Relaxed surfaces of TiNiGe (R3m)

Miller indices refer to the conventional cell with roughly a = 4.0 Å, c = 38.2 Å. A slab's termination, or an adsorbate's site, needn't be the most stable one. Unless it was free, the lattice is the bulk crystal's, which may come from another functional.

A (0001) slab (4 Ge, 4 Ni and 4 Ti atoms), relaxed in r2SCAN with the first 6 atoms held:
12
Lattice="3.969 0 0 -1.9845 3.4372 0 0 0 25.9437" pbc="T T F"
Ti 0 0 10.467
Ni 1.984 1.146 11.382
Ge 0 2.291 12.154
Ti 1.984 1.146 13.781
Ni 0 2.291 14.605
Ge 0 0 15.41
Ti 0 0 7.502
Ni 0 2.291 8.216
Ge 1.984 1.146 8.95
Ti 0 2.291 17.058
Ni 0 0 17.846
Ge 1.984 1.146 18.393

A (0001) slab (4 Ge, 4 Ni and 4 Ti atoms), relaxed in r2SCAN with the first 5 atoms held:
12
Lattice="3.969 0 0 -1.9845 3.4372 0 0 0 25.821" pbc="T T F"
Ni 0 2.291 11.344
Ge 1.984 1.146 12.03
Ti 0 0 13.528
Ni 1.984 1.146 14.443
Ge 0 2.291 15.216
Ti 0 0 7.477
Ni 1.984 1.146 8.203
Ge 0 2.291 8.916
Ti 0 0 10.419
Ti 1.984 1.146 16.88
Ni 0 2.291 17.663
Ge 0 0 18.213

A (0 1 -1 11) slab (20 Ge, 20 Ni and 20 Ti atoms), relaxed in r2SCAN with the first 20 atoms held:
60
Lattice="3.969 0 0 1.9845 17.9115 0 0 0 26.7105" pbc="T T F"
Ge 3.969 8.884 11.551
Ni 1.984 7.506 11.799
Ti 3.969 6.115 12.033
Ni 3.969 16.088 12.235
Ge 3.969 3.346 12.517
Ni 1.984 1.991 12.787
Ti 3.969 0.535 12.958
Ge 1.984 11.953 12.977
Ti 3.969 13.813 13.207
Ni 3.969 10.63 13.279
Ti 1.984 9.219 13.495
Ge 1.984 15.769 13.531
Ge 1.984 6.466 13.993
Ni 3.969 5.088 14.241
Ti 1.984 3.696 14.476
Ni 1.984 13.67 14.677
Ge 1.984 0.928 14.959
Ni 1.984 17.484 15.23
Ge 3.969 9.534 15.42
Ti 3.969 16.028 15.4
Ge 3.969 8.03 7.88
Ti 3.969 5.393 8.027
Ni 1.985 6.773 8.001
Ge 1.985 16.857 8.054
Ti 1.985 0.721 8.302
Ni 1.985 3.955 8.391
Ge 3.969 2.632 8.468
Ti 1.985 14.119 8.736
Ni 3.969 15.753 8.684
Ge 1.985 11.432 9.001
Ni 3.969 9.977 9.315
Ti 1.985 8.681 9.563
Ni 3.969 0.665 9.854
Ge 1.984 5.766 10.101
Ni 3.969 4.352 10.276
Ti 1.984 2.832 10.59
Ge 3.969 14.368 10.553
Ti 1.985 16.216 10.757
Ni 1.984 13.116 10.884
Ti 3.969 11.637 11.012
Ge 1.984 0.236 11.09
Ti 1.985 11.366 15.607
Ni 1.984 8.232 15.746
Ti 3.969 6.803 15.935
Ge 3.969 13.336 15.952
Ge 3.969 4.058 16.453
Ni 1.984 2.712 16.664
Ti 3.969 1.275 16.917
Ni 3.969 11.302 17.145
Ge 1.984 16.357 17.41
Ti 1.984 13.518 17.728
Ni 3.969 15.025 17.671
Ge 1.984 7.097 17.98
Ti 3.969 8.906 18.029
Ni 3.969 5.807 18.079
Ge 1.984 10.795 18.346
Ti 1.984 4.312 18.367
Ge 1.984 1.66 18.921
Ni 3.969 0.248 19.005
Ti 3.969 16.862 19.177

A (1 0 -1 10) slab (20 Ge, 20 Ni and 20 Ti atoms), relaxed in r2SCAN with the first 19 atoms held:
60
Lattice="3.969 0 0 0 17.1247 0 0 0 27.1891" pbc="T T F"
Ni 0 1.535 11.722
Ni 0 14.731 12.175
Ge 0 7.566 12.459
Ti 1.984 5.627 12.663
Ge 0 3.666 12.887
Ti 1.984 1.69 13.124
Ti 0 10.202 13.17
Ni 1.984 11.661 13.397
Ge 0 16.838 13.362
Ti 1.984 14.818 13.639
Ni 1.984 7.791 13.798
Ge 0 12.937 13.79
Ni 1.984 3.835 14.276
Ni 1.984 17.031 14.73
Ge 1.984 9.866 15.014
Ti 0 7.926 15.218
Ge 1.984 5.966 15.441
Ti 0 3.989 15.679
Ti 1.984 12.501 15.724
Ge 0 2.946 7.33
Ti 1.984 1.038 7.548
Ge 0 16.173 7.75
Ti 1.984 14.204 8.036
Ti 0 5.496 8.185
Ge 0 12.235 8.249
Ni 1.984 7.097 8.392
Ge 0 8.377 8.529
Ti 1.984 10.194 8.615
Ni 1.984 3.205 8.708
Ni 1.984 16.373 9.182
Ni 1.984 12.467 9.652
Ge 1.984 5.246 9.92
Ti 0 3.311 10.123
Ge 1.984 1.374 10.32
Ti 1.984 7.894 10.612
Ti 0 16.521 10.571
Ni 0 9.378 10.809
Ge 1.984 14.557 10.808
Ti 0 12.529 11.095
Ni 0 5.503 11.242
Ge 1.984 10.642 11.239
Ge 1.984 2.012 15.89
Ni 0 13.98 16.001
Ti 0 17.115 16.197
Ni 0 10.133 16.348
Ge 1.984 15.26 16.355
Ni 0 6.137 16.827
Ni 0 2.227 17.25
Ti 1.984 10.382 17.797
Ge 0 12.186 17.75
Ge 0 8.324 18.038
Ni 1.984 13.465 17.995
Ti 1.984 6.287 18.18
Ti 0 14.982 18.319
Ni 1.984 16.456 18.391
Ge 0 4.301 18.52
Ti 1.984 2.193 18.656
Ge 0 0.459 18.98
Ni 1.984 8.355 19.258
Ni 1.984 4.525 19.723

A (0 1 -1 14) slab (20 Ge, 20 Ni and 20 Ti atoms), relaxed in r2SCAN with the first 18 atoms held:
60
Lattice="3.969 0 0 0 20.4763 0 0 0 24.4951" pbc="T T F"
Ge 0 0.235 10.383
Ti 0 17.867 10.485
Ni 1.984 19.333 10.49
Ge 0 15.14 10.736
Ni 0 12.919 11.623
Ge 1.984 8.725 11.867
Ni 0 7.375 12.009
Ti 1.984 5.949 12.055
Ge 1.984 3.156 12.221
Ni 0 1.758 12.303
Ti 0 10.545 12.317
Ti 1.984 0.349 12.37
Ge 1.984 18.018 12.519
Ti 1.984 15.174 12.622
Ni 0 16.641 12.626
Ge 1.984 12.448 12.872
Ni 1.984 10.227 13.759
Ge 0 6.032 14.003
Ge 1.984 14.214 7.563
Ge 1.984 8.602 7.874
Ti 1.984 11.422 7.921
Ni 0 13.03 8.048
Ti 0 15.959 8.025
Ti 1.984 5.789 8.141
Ni 0 7.187 8.11
Ge 1.984 2.942 8.231
Ti 1.984 0.204 8.368
Ni 0 1.547 8.392
Ge 1.984 17.862 8.412
Ni 0 19.19 8.376
Ni 1.984 15.719 9.541
Ge 0 11.432 9.74
Ti 0 8.665 9.893
Ni 1.984 10.13 9.913
Ni 1.984 4.492 10.15
Ge 0 5.869 10.069
Ti 0 3.067 10.228
Ti 1.984 13.246 10.164
Ti 0 3.257 14.188
Ni 1.984 4.703 14.176
Ge 0 0.469 14.377
Ti 1.984 7.817 14.408
Ni 1.984 19.574 14.437
Ti 0 18.136 14.529
Ti 0 12.469 14.747
Ge 0 15.314 14.657
Ni 1.984 13.964 14.767
Ge 0 9.736 14.95
Ni 0 7.605 15.935
Ni 0 2.009 16.2
Ti 1.984 0.492 16.312
Ge 1.984 3.309 16.258
Ti 0 5.117 16.517
Ni 0 16.825 16.481
Ge 1.984 18.212 16.527
Ti 1.984 15.407 16.588
Ti 1.984 9.641 16.7
Ni 0 11.215 16.777
Ge 1.984 12.55 16.787
Ge 1.984 6.974 17.111

A (01-15) slab (16 Ge, 16 Ni and 16 Ti atoms), relaxed in r2SCAN with the first 22 atoms held:
48
Lattice="3.969 0 0 1.9845 13.9571 0 0 0 26.3615" pbc="T T F"
Ge 1.984 3.881 10.747
Ti 3.969 12.517 10.865
Ge 3.969 7.32 11.039
Ge 1.984 10.694 11.301
Ni 3.969 2.706 11.475
Ni 1.984 6.116 11.753
Ni 3.969 9.56 12.047
Ti 1.984 1.402 12.144
Ni 1.984 12.897 12.293
Ti 3.969 4.895 12.46
Ti 1.984 8.314 12.743
Ge 3.969 13.052 13.619
Ge 3.969 2.47 13.882
Ti 1.984 11.106 13.999
Ge 1.984 5.909 14.173
Ge 3.969 9.283 14.435
Ni 1.984 1.296 14.609
Ni 3.969 4.705 14.888
Ni 1.984 8.149 15.181
Ti 1.984 13.948 15.279
Ni 3.969 11.486 15.427
Ti 1.984 3.484 15.594
Ge 1.985 1.826 7.37
Ti 1.985 13.902 7.792
Ge 3.969 5.224 7.917
Ge 3.969 12.178 8.146
Ge 1.985 8.756 8.176
Ni 1.985 4.05 8.326
Ni 3.969 7.554 8.624
Ni 1.985 11.065 8.882
Ti 3.969 2.71 8.974
Ni 1.985 0.415 9.307
Ti 1.984 6.312 9.291
Ti 3.969 9.819 9.554
Ge 3.969 0.496 10.532
Ti 3.969 6.901 15.869
Ge 1.984 11.625 16.716
Ge 1.985 1.078 17.023
Ti 3.969 9.581 17.115
Ge 3.969 4.49 17.323
Ge 1.985 7.847 17.682
Ni 1.985 13.845 17.765
Ni 1.985 3.295 18.057
Ti 3.969 12.558 18.156
Ni 3.969 6.681 18.258
Ni 1.985 10.088 18.431
Ti 3.969 2.077 18.634
Ti 1.985 5.458 18.943

A (10-17) slab (16 Ge, 16 Ni and 16 Ti atoms), relaxed in r2SCAN with the first 19 atoms held:
48
Lattice="3.969 0 0 -1.9845 15.0435 0 0 0 26.1213" pbc="T T F"
Ge 0 11.062 11.334
Ti 1.984 12.941 11.504
Ge 0 14.979 11.574
Ti 0 1.923 11.676
Ge 1.984 3.912 11.777
Ti 0 5.881 11.89
Ge 1.984 7.827 12.018
Ni 1.984 14.937 12.955
Ni 0 3.842 13.176
Ti 1.984 10.304 13.166
Ni 0 7.822 13.376
Ni 0 11.704 13.638
Ge 1.984 12.895 14.242
Ti 0 14.773 14.412
Ge 0 1.768 14.482
Ti 1.984 3.756 14.584
Ge 0 5.744 14.685
Ti 1.984 7.714 14.798
Ge 0 9.66 14.926
Ni 0 0.067 7.508
Ti 1.985 6.703 7.582
Ni 0 4.226 7.658
Ni 0 8.125 7.938
Ge 1.985 9.324 8.323
Ge 1.985 13.03 8.622
Ti 0 11.048 8.67
Ti 1.985 0.05 8.825
Ge 0 2.083 8.762
Ti 1.985 4.015 8.982
Ge 0 6.013 9.117
Ni 0 13.09 10.075
Ni 1.984 1.995 10.272
Ti 0 8.48 10.284
Ni 1.984 6.005 10.455
Ni 1.984 9.91 10.71
Ni 1.984 1.753 15.849
Ni 1.985 5.678 16.08
Ti 0 12.1 16.139
Ni 1.984 9.642 16.183
Ni 1.985 13.558 16.61
Ti 0 1.42 17.205
Ge 0 14.693 17.166
Ge 1.985 3.625 17.427
Ti 0 5.764 17.472
Ge 1.985 7.639 17.604
Ti 0 9.538 17.712
Ge 1.985 11.408 17.83
Ni 0 3.624 18.618

A (01-18) slab (16 Ge, 16 Ni and 16 Ti atoms), relaxed in r2SCAN with the first 20 atoms held:
48
Lattice="3.969 0 0 0 15.6843 0 0 0 26.3833" pbc="T T F"
Ti 1.984 6.637 11.013
Ge 0 12.657 11.112
Ni 1.984 11.334 11.571
Ge 1.984 0.226 12.043
Ti 0 2.099 11.98
Ge 1.984 4.082 11.996
Ti 0 9.996 12.02
Ni 0 14.65 12.547
Ge 0 7.337 12.928
Ti 1.984 13.291 12.98
Ni 1.984 6.04 13.407
Ni 1.984 2.186 13.455
Ti 0 4.628 13.802
Ge 1.984 10.648 13.901
Ni 0 9.325 14.361
Ti 1.984 0.091 14.769
Ge 0 2.073 14.785
Ti 1.984 7.988 14.809
Ge 0 13.901 14.832
Ni 1.984 12.641 15.337
Ge 0 11.182 7.621
Ni 1.984 9.989 7.939
Ti 0 8.588 8.311
Ge 1.984 14.633 8.589
Ni 0 13.36 8.782
Ge 0 6.04 9.137
Ge 0 2.307 9.227
Ti 1.984 4.041 9.241
Ti 1.984 12.013 9.199
Ni 1.984 1.066 9.746
Ge 1.984 9.315 10.172
Ti 0 15.398 10.157
Ni 0 8.022 10.598
Ni 0 4.284 10.739
Ge 1.984 5.302 15.746
Ti 0 11.277 15.762
Ni 0 4.012 16.214
Ni 0 0.252 16.274
Ti 1.984 2.583 16.506
Ge 0 8.623 16.705
Ni 1.984 7.306 17.173
Ti 0 5.991 17.496
Ti 0 13.757 17.471
Ge 1.984 0.134 17.623
Ge 1.984 11.849 17.69
Ni 0 10.594 18.055
Ti 1.984 9.266 18.471
Ni 1.984 13.866 18.864
